Relaxed structures from a DFT study of a vacancy of Si in free-standing monolayer MoSi2N4

They can include metastable forms and reference structures, such as a clean host or a free molecule. Learned potentials proposed many of the starting structures, and made any amorphous part.

A slab (Mo36N144Si71, charge -1, net moment 1 μB), relaxed in r2SCAN+rVV10:
251
Lattice="17.3378 0 0 -8.6689 15.015 0 0 0 23" pbc="T T F"
N 1.448 0.831 7.929
N 4.333 0.833 7.939
N 7.222 0.833 7.929
N 10.115 0.833 7.929
N 13.005 0.833 7.939
N 15.889 0.831 7.929
N 0 3.34 7.931
N 2.886 3.334 7.942
N 5.776 3.336 7.931
N 8.669 3.336 7.923
N 11.562 3.336 7.931
N 14.452 3.334 7.942
N -1.444 5.836 7.942
N 1.444 5.836 7.942
N 4.332 5.837 7.933
N 7.223 5.84 7.922
N 10.114 5.84 7.922
N 13.005 5.837 7.933
N -2.889 8.339 7.933
N 0 8.339 7.934
N 2.889 8.339 7.933
N 5.779 8.343 7.927
N 8.669 8.344 7.923
N 11.559 8.343 7.927
N -4.336 10.845 7.933
N -1.445 10.843 7.932
N 1.445 10.843 7.932
N 4.335 10.845 7.933
N 7.225 10.848 7.935
N 10.113 10.848 7.935
N -5.78 13.348 7.942
N -2.891 13.346 7.933
N 0 13.345 7.93
N 2.891 13.346 7.933
N 5.78 13.348 7.942
N 8.669 13.351 7.944
Si 0 1.666 8.421
Si 2.887 1.665 8.447
Si 5.778 1.667 8.436
Si 8.669 1.667 8.428
Si 11.56 1.667 8.436
Si 14.45 1.665 8.447
Si -1.442 4.168 8.449
Si 1.442 4.168 8.449
Si 4.331 4.168 8.439
Si 7.223 4.171 8.426
Si 10.114 4.171 8.426
Si 13.006 4.168 8.439
Si -2.889 6.671 8.439
Si 0 6.671 8.443
Si 2.889 6.671 8.439
Si 5.779 6.673 8.429
Si 8.669 6.675 8.424
Si 11.559 6.673 8.429
Si -4.335 9.176 8.433
Si -1.445 9.174 8.436
Si 1.444 9.174 8.436
Si 4.334 9.176 8.433
Si 7.224 9.178 8.43
Si 10.113 9.178 8.43
Si -5.78 11.68 8.441
Si -2.89 11.678 8.437
Si 0 11.677 8.435
Si 2.89 11.678 8.437
Si 5.78 11.68 8.441
Si 8.669 11.683 8.444
Si -4.335 14.18 8.444
Si -1.445 14.18 8.435
Si 1.445 14.18 8.435
Si 4.335 14.18 8.444
Si -7.224 14.183 8.451
Si 7.224 14.183 8.451
N 0 1.665 10.142
N 2.89 1.662 10.179
N 5.779 1.665 10.167
N 8.669 1.666 10.158
N 11.558 1.665 10.167
N 14.448 1.662 10.179
N -1.44 4.171 10.183
N 1.44 4.171 10.183
N 4.327 4.168 10.17
N 7.223 4.172 10.156
N 10.115 4.172 10.156
N 13.01 4.168 10.17
N -2.887 6.672 10.171
N 0 6.675 10.174
N 2.887 6.672 10.171
N 5.778 6.674 10.159
N 8.669 6.676 10.155
N 11.56 6.674 10.159
N -4.332 9.176 10.163
N -1.444 9.176 10.167
N 1.443 9.176 10.167
N 4.332 9.176 10.163
N 7.224 9.179 10.16
N 10.113 9.179 10.16
N -5.776 11.68 10.172
N -2.887 11.677 10.167
N 0 11.676 10.166
N 2.887 11.677 10.167
N 5.776 11.68 10.172
N 8.669 11.689 10.175
N -7.219 14.183 10.183
N -4.33 14.178 10.174
N -1.443 14.177 10.165
N 1.443 14.177 10.165
N 4.33 14.178 10.174
N 7.219 14.183 10.183
Mo 0 0.015 11.433
Mo -1.433 2.488 11.428
Mo 1.433 2.488 11.427
Mo 4.335 2.495 11.414
Mo 7.227 2.504 11.399
Mo 10.111 2.504 11.399
Mo 13.002 2.495 11.414
Mo -2.884 5.006 11.418
Mo 0 5.01 11.424
Mo 2.884 5.006 11.418
Mo 5.777 5.004 11.402
Mo 8.669 5.007 11.398
Mo 11.561 5.004 11.402
Mo -4.335 7.509 11.405
Mo -1.445 7.509 11.414
Mo 1.445 7.509 11.414
Mo 4.335 7.509 11.405
Mo 7.224 7.509 11.4
Mo 10.113 7.509 11.4
Mo -5.778 10.008 11.405
Mo -2.888 10.01 11.41
Mo 0 10.01 11.411
Mo 2.888 10.01 11.41
Mo 5.778 10.008 11.405
Mo 8.669 10.016 11.406
Mo -7.216 12.518 11.42
Mo -4.33 12.511 11.414
Mo -1.443 12.511 11.411
Mo 1.443 12.511 11.411
Mo 4.33 12.511 11.414
Mo 7.216 12.518 11.42
Mo -5.773 15.011 11.426
Mo -2.886 15.012 11.412
Mo 0 15.013 11.407
Mo 2.885 15.012 11.412
Mo 5.772 15.011 11.426
N 0 1.665 12.538
N 5.792 1.672 12.642
N 8.669 1.672 12.642
N 11.545 1.672 12.642
N 4.338 4.172 12.647
N 7.227 4.174 12.64
N 10.111 4.174 12.64
N 13 4.172 12.647
N -2.895 6.678 12.65
N 2.894 6.678 12.65
N 5.782 6.674 12.644
N 8.669 6.675 12.641
N 11.556 6.674 12.644
N -4.336 9.173 12.648
N 4.335 9.173 12.648
N 7.225 9.175 12.645
N 10.113 9.175 12.645
N -5.774 11.668 12.647
N 5.774 11.668 12.647
N 2.899 1.664 12.658
N 14.439 1.664 12.658
N -1.436 4.171 12.663
N 1.436 4.171 12.663
N 0 6.679 12.657
N -1.445 9.177 12.655
N 1.445 9.177 12.655
N -2.886 11.675 12.655
N 0 11.677 12.655
N 2.886 11.675 12.655
N 8.669 11.68 12.651
N -7.214 14.181 12.663
N -4.326 14.177 12.659
N -1.441 14.179 12.653
N 1.441 14.179 12.653
N 4.325 14.177 12.659
N 7.214 14.181 12.663
Si 5.785 1.668 14.384
Si 8.669 1.669 14.379
Si 11.552 1.668 14.384
Si -1.444 4.141 14.421
Si 1.444 4.141 14.421
Si 4.332 4.162 14.389
Si 7.225 4.174 14.377
Si 10.112 4.173 14.377
Si 13.006 4.162 14.389
Si -2.895 6.671 14.39
Si 0 6.655 14.4
Si 2.895 6.671 14.39
Si 5.782 6.674 14.38
Si 8.669 6.677 14.377
Si 11.556 6.674 14.38
Si -4.336 9.177 14.384
Si -1.445 9.172 14.392
Si 1.444 9.172 14.392
Si 4.336 9.177 14.384
Si 7.227 9.184 14.382
Si 10.111 9.184 14.382
Si -5.782 11.685 14.391
Si -2.893 11.681 14.393
Si 0 11.678 14.392
Si 2.893 11.681 14.393
Si 5.781 11.684 14.391
Si 8.669 11.71 14.396
Si -4.353 14.193 14.41
Si -1.448 14.181 14.391
Si 1.448 14.181 14.391
Si 4.353 14.193 14.41
Si 2.843 1.634 14.451
Si 14.495 1.634 14.451
Si -7.233 14.264 14.457
Si 7.232 14.264 14.457
N 4.379 0.843 14.876
N 7.235 0.836 14.876
N 10.102 0.836 14.876
N 12.959 0.843 14.876
N 2.911 3.342 14.881
N 5.791 3.342 14.872
N 8.669 3.34 14.871
N 11.546 3.342 14.872
N 14.427 3.341 14.881
N -1.462 5.85 14.879
N 4.344 5.841 14.875
N 7.228 5.842 14.874
N 10.11 5.842 14.874
N 12.993 5.841 14.875
N 1.462 5.85 14.879
N -2.894 8.343 14.881
N 0 8.337 14.885
N 2.894 8.343 14.881
N 5.783 8.342 14.876
N 8.669 8.342 14.875
N 11.555 8.342 14.876
N -4.333 10.836 14.88
N -1.445 10.842 14.886
N 1.445 10.842 14.886
N 4.333 10.836 14.88
N 7.227 10.842 14.875
N 10.111 10.842 14.875
N -5.771 13.32 14.879
N -2.888 13.346 14.884
N 0 13.345 14.885
N 2.887 13.345 14.884
N 5.77 13.32 14.879
N 8.669 13.349 14.883
N 1.576 0.781 15.018
N 15.762 0.781 15.018
N 0 3.538 15.078

A slab (Mo36N144Si71, charge -1, net moment 3 μB), relaxed in r2SCAN+rVV10:
251
Lattice="17.3378 0 0 -8.6689 15.015 0 0 0 23" pbc="T T F"
N 1.448 0.833 7.941
N 4.334 0.834 7.95
N 7.224 0.834 7.946
N 10.116 0.834 7.948
N 15.89 0.833 7.944
N 0 3.34 7.942
N 5.778 3.336 7.945
N 8.669 3.336 7.942
N 11.561 3.336 7.948
N 4.333 5.838 7.945
N 7.224 5.839 7.939
N 10.115 5.839 7.94
N 13.005 5.837 7.947
N -2.889 8.341 7.948
N 0 8.341 7.949
N 2.889 8.342 7.947
N 5.779 8.343 7.942
N 8.669 8.343 7.94
N 11.559 8.342 7.943
N -4.335 10.845 7.948
N -1.445 10.844 7.948
N 1.445 10.845 7.948
N 4.335 10.846 7.948
N 7.224 10.847 7.948
N 10.113 10.847 7.947
N -2.89 13.347 7.948
N 0.001 13.347 7.948
N 13.005 0.834 7.955
N 2.887 3.335 7.951
N 14.451 3.335 7.955
N -1.444 5.838 7.953
N 1.444 5.839 7.95
N -5.78 13.348 7.952
N 2.891 13.348 7.951
N 5.78 13.349 7.955
N 8.668 13.35 7.955
Si 0 1.669 8.437
Si 8.67 1.668 8.447
Si 4.332 4.17 8.45
Si 7.224 4.17 8.444
Si 10.115 4.17 8.445
Si 5.779 6.673 8.444
Si 8.669 6.674 8.442
Si 11.56 6.673 8.445
Si -4.334 9.176 8.448
Si 4.334 9.177 8.447
Si 7.224 9.177 8.445
Si 10.114 9.177 8.445
Si 2.888 1.667 8.457
Si 5.778 1.668 8.45
Si 11.561 1.668 8.454
Si 14.451 1.667 8.463
Si -1.442 4.169 8.46
Si 1.443 4.17 8.457
Si 13.007 4.169 8.454
Si -2.888 6.672 8.453
Si 0 6.673 8.456
Si 2.889 6.673 8.451
Si -1.445 9.175 8.451
Si 1.445 9.176 8.451
Si -5.78 11.68 8.453
Si -2.89 11.679 8.451
Si 0 11.679 8.451
Si 2.89 11.679 8.453
Si 5.78 11.681 8.454
Si 8.669 11.682 8.453
Si -7.224 14.184 8.46
Si -4.335 14.181 8.455
Si -1.445 14.181 8.451
Si 1.446 14.181 8.453
Si 4.336 14.182 8.46
Si 7.224 14.184 8.463
N 0.001 1.668 10.16
N 2.89 1.664 10.188
N 5.778 1.667 10.181
N 8.669 1.667 10.177
N 11.562 1.668 10.185
N 14.452 1.664 10.194
N -1.441 4.171 10.192
N 1.441 4.173 10.188
N 4.331 4.169 10.18
N 7.224 4.171 10.174
N 10.115 4.171 10.175
N 13.008 4.168 10.184
N -2.888 6.672 10.184
N 0 6.675 10.186
N 2.888 6.673 10.182
N 5.779 6.674 10.174
N 8.669 6.674 10.172
N 11.56 6.673 10.176
N -4.334 9.176 10.178
N -1.444 9.176 10.182
N 1.444 9.177 10.182
N 4.333 9.177 10.178
N 7.224 9.177 10.175
N 10.114 9.177 10.176
N -5.78 11.681 10.184
N -2.889 11.679 10.182
N 0 11.678 10.182
N 2.889 11.679 10.184
N 5.78 11.682 10.185
N 8.669 11.684 10.184
N -7.222 14.185 10.191
N -4.333 14.18 10.186
N -1.445 14.18 10.182
N 1.445 14.18 10.183
N 4.333 14.18 10.19
N 7.221 14.186 10.194
Mo 0.001 0.017 11.441
Mo 2.891 -0.001 11.435
Mo 5.78 0 11.427
Mo 8.668 0 11.425
Mo 14.449 0.001 11.442
Mo -1.429 2.494 11.442
Mo 1.434 2.496 11.433
Mo 4.333 2.5 11.428
Mo 7.225 2.503 11.42
Mo 10.114 2.503 11.421
Mo 13.006 2.501 11.433
Mo -2.886 5.004 11.432
Mo 0 5.006 11.436
Mo 2.887 5.005 11.428
Mo 5.778 5.005 11.419
Mo 8.669 5.006 11.417
Mo 11.56 5.004 11.421
Mo -4.336 7.508 11.422
Mo -1.445 7.507 11.429
Mo 1.445 7.508 11.428
Mo 4.335 7.508 11.42
Mo 7.225 7.507 11.417
Mo 10.114 7.508 11.418
Mo -5.779 10.009 11.422
Mo -2.889 10.01 11.425
Mo -0.001 10.011 11.427
Mo 2.89 10.009 11.425
Mo 5.78 10.01 11.421
Mo 8.668 10.012 11.421
Mo -7.223 12.516 11.431
Mo -4.335 12.513 11.429
Mo -1.445 12.512 11.427
Mo 1.444 12.513 11.428
Mo 4.333 12.513 11.431
Mo 7.224 12.516 11.433
Mo 2.889 15.013 11.431
N 0.008 1.671 12.583
N 2.888 1.665 12.675
N 5.785 1.671 12.665
N 8.668 1.671 12.664
N 11.551 1.673 12.667
N 14.451 1.662 12.683
N -1.437 4.17 12.68
N 1.44 4.17 12.676
N 4.338 4.173 12.664
N 7.225 4.173 12.661
N 10.112 4.173 12.662
N 13 4.173 12.667
N -2.894 6.677 12.667
N 0 6.677 12.674
N 2.895 6.677 12.665
N 5.782 6.674 12.661
N 8.669 6.673 12.66
N 11.556 6.674 12.662
N -4.337 9.175 12.665
N -1.446 9.177 12.671
N 1.445 9.177 12.67
N 4.336 9.174 12.664
N 7.225 9.173 12.662
N 10.113 9.174 12.662
N -5.779 11.673 12.667
N -2.889 11.677 12.671
N -0.001 11.678 12.671
N 2.888 11.677 12.671
N 5.779 11.67 12.667
N 8.669 11.675 12.668
N -7.221 14.187 12.679
N -4.331 14.179 12.673
N -1.444 14.181 12.67
N 1.442 14.18 12.671
N 4.33 14.178 12.678
N 7.22 14.187 12.683
Si 2.859 1.661 14.431
Si 5.78 1.67 14.403
Si 8.668 1.669 14.399
Si 11.556 1.669 14.406
Si -1.428 4.145 14.436
Si 1.427 4.15 14.43
Si 4.329 4.167 14.402
Si 7.223 4.172 14.396
Si 10.114 4.172 14.397
Si 13.01 4.164 14.407
Si -2.893 6.672 14.406
Si -0.001 6.657 14.416
Si 2.892 6.673 14.404
Si 5.78 6.673 14.396
Si 8.669 6.674 14.395
Si 11.558 6.672 14.398
Si -4.336 9.176 14.401
Si -1.445 9.172 14.407
Si 1.443 9.172 14.407
Si 4.334 9.175 14.4
Si 7.225 9.177 14.397
Si 10.112 9.177 14.398
Si -5.782 11.678 14.406
Si -2.893 11.68 14.407
Si -0.001 11.678 14.407
Si 2.891 11.68 14.408
Si 5.779 11.677 14.406
Si 8.666 11.689 14.407
Si -7.238 14.214 14.437
Si -4.35 14.189 14.416
Si -1.449 14.181 14.407
Si 1.446 14.181 14.408
Si 4.348 14.189 14.423
Si 14.486 1.649 14.45
Si 7.226 14.225 14.451
N 4.357 0.841 14.897
N 7.228 0.836 14.898
N 10.105 0.836 14.898
N 12.972 0.84 14.9
N 2.902 3.344 14.894
N 5.785 3.342 14.893
N 8.668 3.339 14.893
N 11.551 3.341 14.895
N 14.435 3.341 14.9
N 4.342 5.842 14.894
N 7.226 5.841 14.893
N 10.111 5.841 14.894
N 12.995 5.841 14.896
N -1.462 5.853 14.899
N 1.462 5.855 14.897
N -2.895 8.345 14.899
N -0.001 8.34 14.902
N 2.893 8.345 14.898
N 5.781 8.34 14.894
N 8.668 8.339 14.894
N 11.556 8.34 14.894
N -4.335 10.839 14.899
N -1.446 10.844 14.903
N 1.443 10.843 14.903
N 4.331 10.836 14.898
N 7.224 10.836 14.895
N 10.111 10.837 14.896
N -5.776 13.326 14.899
N -2.892 13.347 14.902
N -0.002 13.346 14.903
N 2.887 13.345 14.903
N 5.769 13.318 14.901
N 8.666 13.335 14.899
N 1.585 0.757 15.052
N 15.749 0.753 15.061
N 0.002 3.504 15.059

A slab (Mo36N144Si71, charge -1, net moment 3 μB), relaxed in HSE06:
251
Lattice="17.2989 0 0 -8.6494 14.9813 0 0 0 23" pbc="T T F"
N 1.444 0.83 7.941
N 7.206 0.832 7.947
N 10.091 0.832 7.946
N 15.853 0.83 7.939
N -0.001 3.333 7.941
N 5.763 3.328 7.946
N 8.649 3.328 7.942
N 11.534 3.328 7.947
N 4.322 5.824 7.946
N 7.207 5.825 7.94
N 10.091 5.826 7.94
N 12.975 5.824 7.947
N -2.883 8.322 7.948
N -0.001 8.322 7.949
N 2.882 8.322 7.947
N 5.765 8.323 7.942
N 8.649 8.323 7.94
N 11.532 8.323 7.943
N -4.326 10.82 7.948
N -1.443 10.819 7.948
N 1.441 10.819 7.947
N 4.324 10.82 7.946
N 7.208 10.822 7.947
N 10.09 10.822 7.947
N -2.885 13.317 7.949
N -0.001 13.316 7.947
N 2.883 13.317 7.948
N 4.323 0.832 7.952
N 12.974 0.831 7.95
N 2.879 3.327 7.953
N 14.418 3.327 7.953
N -1.442 5.825 7.952
N 1.44 5.825 7.951
N -5.767 13.317 7.952
N 5.765 13.317 7.95
N 8.649 13.319 7.953
Si -0.002 1.664 8.434
Si 8.649 1.664 8.449
Si 7.207 4.161 8.446
Si 10.092 4.161 8.446
Si 5.765 6.658 8.446
Si 8.649 6.658 8.443
Si 11.533 6.657 8.447
Si -4.325 9.155 8.45
Si 4.324 9.155 8.448
Si 7.207 9.156 8.446
Si 10.09 9.156 8.447
Si 2.88 1.662 8.459
Si 5.764 1.664 8.453
Si 11.534 1.663 8.453
Si 14.416 1.662 8.459
Si -1.44 4.16 8.46
Si 1.438 4.16 8.459
Si 4.321 4.16 8.452
Si 12.976 4.159 8.454
Si -2.883 6.657 8.454
Si -0.001 6.657 8.456
Si 2.881 6.657 8.453
Si -1.442 9.154 8.452
Si 1.441 9.155 8.452
Si -5.768 11.653 8.454
Si -2.884 11.652 8.452
Si -0.001 11.652 8.452
Si 2.883 11.652 8.452
Si 5.766 11.654 8.453
Si 8.649 11.655 8.454
Si -4.326 14.149 8.456
Si -1.443 14.148 8.452
Si 1.441 14.149 8.452
Si 4.325 14.149 8.457
Si -7.209 14.151 8.46
Si 7.206 14.151 8.459
N -0.002 1.664 10.157
N 2.881 1.659 10.19
N 5.764 1.663 10.184
N 8.648 1.663 10.179
N 11.533 1.662 10.183
N 14.415 1.658 10.189
N -1.438 4.164 10.192
N 1.435 4.162 10.19
N 4.319 4.158 10.183
N 7.207 4.161 10.176
N 10.092 4.161 10.176
N 12.979 4.159 10.185
N -2.882 6.657 10.185
N -0.001 6.66 10.187
N 2.881 6.657 10.184
N 5.765 6.658 10.176
N 8.649 6.658 10.174
N 11.533 6.658 10.177
N -4.325 9.155 10.18
N -1.442 9.155 10.183
N 1.44 9.155 10.183
N 4.323 9.155 10.179
N 7.208 9.156 10.176
N 10.091 9.156 10.177
N -5.767 11.654 10.185
N -2.883 11.652 10.183
N -0.001 11.652 10.183
N 2.881 11.652 10.183
N 5.765 11.654 10.183
N 8.65 11.658 10.185
N -4.324 14.147 10.187
N -1.442 14.148 10.183
N 1.44 14.148 10.183
N 4.322 14.148 10.187
N -7.204 14.151 10.191
N 7.202 14.152 10.189
Mo -0.005 0.015 11.422
Mo 5.767 -0.001 11.416
Mo 8.649 -0.001 11.413
Mo 11.531 -0.001 11.416
Mo 14.414 -0.001 11.425
Mo -1.431 2.486 11.422
Mo 1.425 2.488 11.422
Mo 4.322 2.494 11.417
Mo 7.208 2.497 11.409
Mo 10.09 2.497 11.408
Mo 12.976 2.493 11.418
Mo -2.88 4.993 11.42
Mo -0.002 4.996 11.423
Mo 2.879 4.993 11.417
Mo 5.765 4.993 11.408
Mo 8.649 4.994 11.406
Mo 11.534 4.992 11.409
Mo -4.326 7.49 11.41
Mo -1.442 7.492 11.417
Mo 1.441 7.492 11.416
Mo 4.325 7.491 11.409
Mo 7.208 7.49 11.406
Mo 10.09 7.49 11.406
Mo -5.767 9.987 11.41
Mo -2.884 9.987 11.414
Mo -0.001 9.988 11.415
Mo 2.882 9.988 11.413
Mo 5.766 9.987 11.408
Mo 8.649 9.989 11.409
Mo -7.207 12.488 11.42
Mo -4.324 12.483 11.416
Mo -1.442 12.484 11.415
Mo 1.441 12.484 11.415
Mo 4.323 12.484 11.416
Mo 7.205 12.488 11.418
Mo -5.765 14.979 11.423
N -0.006 1.661 12.551
N 5.771 1.666 12.642
N 8.649 1.667 12.639
N 11.526 1.667 12.64
N 4.327 4.163 12.64
N 7.209 4.163 12.637
N 10.089 4.163 12.637
N 12.972 4.162 12.642
N -2.888 6.662 12.643
N 0 6.662 12.648
N 2.887 6.662 12.642
N 5.768 6.658 12.637
N 8.649 6.658 12.636
N 11.53 6.658 12.638
N -4.327 9.154 12.641
N -1.443 9.157 12.646
N 1.442 9.156 12.645
N 4.326 9.154 12.639
N 7.208 9.153 12.637
N 10.09 9.153 12.638
N -5.765 11.646 12.643
N 5.765 11.645 12.64
N 8.648 11.65 12.642
N -2.883 11.651 12.646
N -0.001 11.652 12.646
N 2.881 11.65 12.645
N -4.322 14.147 12.648
N -1.441 14.149 12.645
N 1.439 14.148 12.645
N 4.32 14.147 12.649
N 2.878 1.657 12.652
N 14.416 1.662 12.652
N -1.432 4.159 12.655
N 1.432 4.161 12.652
N -7.205 14.159 12.655
N 7.205 14.151 12.652
Si 14.471 1.64 14.423
Si 2.877 1.664 14.395
Si 5.773 1.666 14.378
Si 8.653 1.665 14.374
Si 11.537 1.664 14.378
Si -1.443 4.147 14.402
Si 1.438 4.157 14.395
Si 4.326 4.162 14.376
Si 7.21 4.163 14.371
Si 10.093 4.161 14.372
Si 12.979 4.153 14.38
Si -0.002 6.649 14.387
Si -2.888 6.659 14.38
Si 2.888 6.663 14.378
Si 5.769 6.66 14.371
Si 8.65 6.659 14.37
Si 11.532 6.657 14.373
Si -4.326 9.155 14.375
Si -1.442 9.154 14.381
Si 1.442 9.155 14.38
Si 4.327 9.158 14.374
Si 7.209 9.157 14.372
Si 10.089 9.156 14.373
Si -5.768 11.647 14.38
Si -2.884 11.653 14.381
Si 0.001 11.653 14.381
Si 2.887 11.657 14.381
Si 5.768 11.657 14.378
Si 8.645 11.66 14.38
Si -1.442 14.149 14.38
Si -7.221 14.155 14.402
Si -4.334 14.152 14.387
Si 1.447 14.15 14.381
Si 4.343 14.159 14.394
Si 7.215 14.209 14.423
N 4.348 0.837 14.877
N 7.214 0.833 14.876
N 10.087 0.834 14.874
N 12.954 0.84 14.873
N 2.896 3.337 14.87
N 5.773 3.334 14.872
N 8.65 3.331 14.871
N 11.526 3.333 14.871
N 14.404 3.334 14.876
N -1.456 5.842 14.877
N 1.457 5.844 14.877
N 4.332 5.83 14.872
N 7.21 5.827 14.871
N 10.088 5.827 14.871
N 12.967 5.827 14.872
N -2.887 8.327 14.877
N 0 8.324 14.879
N 2.887 8.328 14.876
N 5.768 8.322 14.871
N 8.649 8.32 14.871
N 11.53 8.322 14.872
N -4.323 10.815 14.877
N -1.441 10.82 14.88
N 1.442 10.821 14.879
N 4.324 10.815 14.874
N 7.207 10.812 14.871
N 10.088 10.813 14.872
N -5.76 13.296 14.877
N -2.882 13.316 14.879
N 0.001 13.317 14.879
N 2.884 13.317 14.878
N 5.763 13.295 14.873
N 8.648 13.304 14.876
N 15.756 0.773 15.015
N 1.61 0.737 15.061
N 0.002 3.522 15.06
